Relaxed structures: Fm-3m NaCl(110) on P-43m Cu3NbS4(110)

2 cells of NaCl(110) on 1 of Cu3NbS4(110), with [001] along [001]; the film is strained by −1.9% and −1.9% in the plane and +1.7% along its normal. The learned potential PET-MAD placed the film on the substrate, for up to three pairs of terminations. DFT then relaxed up to 6 Å on each side of the interface, with the rest of the substrate held and the rest of the film rigid, and the same atoms of each slab alone.

The interface (20 Cl, 15 Cu, 20 Na, 5 Nb and 20 S atoms), relaxed in r2SCAN+rVV10:
80
Lattice="5.4478 0 0 0 7.7043 0 0 0 53.76" pbc="T T F"
S 4.175 4.192 7.272
Cu 2.966 5.982 7.712
Nb 2.737 3.847 9.094
S 1.358 2.036 9.162
Cu 0.012 3.936 9.197
S 1.399 5.806 9.269
S 4.035 3.815 11.014
S 4.059 0.001 11.132
Cu 2.665 1.929 11.065
Cu 2.767 5.737 11.121
Cu 0 0 13.014
Nb 2.724 0 13.014
S 1.389 1.887 13.014
S 1.389 5.817 13.014
S 4.059 0 14.902
Cu 2.724 1.926 14.94
Cu 2.724 5.778 14.94
S 4.059 3.852 14.979
S 1.389 1.965 16.866
Cu 0 3.852 16.866
Nb 2.724 3.852 16.866
S 1.389 5.74 16.866
S 4.059 0 18.831
Cu 2.724 1.926 18.792
S 4.059 3.852 18.754
Cu 2.724 5.778 18.792
Cu 0 0 20.718
Nb 2.724 0 20.718
S 1.389 1.887 20.718
S 1.389 5.817 20.718
S 4.062 0.002 22.604
Cu 2.696 1.937 22.647
Cu 2.767 5.745 22.621
S 4.062 3.835 22.67
Cu 0.05 3.903 24.479
S 1.414 5.754 24.505
S 1.402 2.02 24.552
Nb 2.773 3.846 24.603
S 4.196 4.186 26.429
Cu 2.454 5.652 26.482
Cl 1.92 6.492 28.449
Na 4.681 6.221 28.539
Cl 1.74 2.514 28.607
Na 4.476 2.456 28.552
Cl 4.564 0.505 30.477
Na 1.84 0.655 30.505
Na 1.842 4.404 30.471
Cl 4.56 4.42 30.533
Cl 1.848 2.504 32.541
Na 4.573 2.479 32.495
Na 4.556 6.341 32.509
Cl 1.833 6.356 32.478
Na 1.841 0.569 34.502
Cl 4.565 0.569 34.502
Na 1.841 4.421 34.502
Cl 4.565 4.421 34.502
Cl 1.841 2.495 36.497
Na 4.565 2.495 36.497
Cl 1.841 6.347 36.497
Na 4.565 6.347 36.497
Na 1.841 0.569 38.493
Cl 4.565 0.569 38.493
Na 1.841 4.421 38.493
Cl 4.565 4.421 38.493
Cl 1.841 2.495 40.488
Na 4.565 2.495 40.488
Cl 1.841 6.347 40.488
Na 4.565 6.347 40.488
Na 1.84 0.57 42.448
Na 1.84 4.422 42.448
Cl 4.565 0.568 42.501
Cl 4.565 4.42 42.501
Cl 1.841 2.495 44.445
Cl 1.841 6.347 44.445
Na 4.565 2.497 44.552
Na 4.565 6.349 44.552
Na 1.839 0.567 46.3
Na 1.839 4.419 46.3
Cl 4.565 0.569 46.508
Cl 4.565 4.421 46.508

The strained slab of Fm-3m NaCl(110) alone (20 Cl and 20 Na atoms), relaxed in r2SCAN+rVV10:
40
Lattice="5.4478 0 0 0 7.7043 0 0 0 32" pbc="T T F"
Cl 1.84 2.494 6.987
Cl 1.86 6.346 6.983
Na 4.561 2.494 7.191
Na 4.585 6.349 7.192
Na 1.847 0.571 8.941
Na 1.849 4.425 8.939
Cl 4.569 4.423 9.046
Cl 4.572 0.569 9.05
Cl 1.845 2.492 10.999
Na 4.571 2.499 11.049
Cl 1.842 6.343 10.998
Na 4.567 6.35 11.05
Na 1.841 0.568 13.01
Cl 4.565 0.568 13.01
Na 1.841 4.42 13.01
Cl 4.565 4.42 13.01
Cl 1.841 2.494 15.006
Na 4.565 2.494 15.006
Cl 1.841 6.346 15.006
Na 4.565 6.346 15.006
Na 1.841 0.568 17.001
Cl 4.565 0.568 17.001
Na 1.841 4.42 17.001
Cl 4.565 4.42 17.001
Cl 1.841 2.494 18.996
Na 4.565 2.494 18.996
Cl 1.841 6.346 18.996
Na 4.565 6.346 18.996
Na 1.841 0.569 20.956
Cl 4.565 0.567 21.009
Na 1.841 4.421 20.956
Cl 4.565 4.419 21.009
Cl 1.841 2.494 22.953
Cl 1.841 6.346 22.953
Na 4.566 2.496 23.061
Na 4.566 6.348 23.061
Na 1.839 0.566 24.809
Na 1.839 4.418 24.809
Cl 4.566 0.568 25.017
Cl 4.566 4.42 25.017
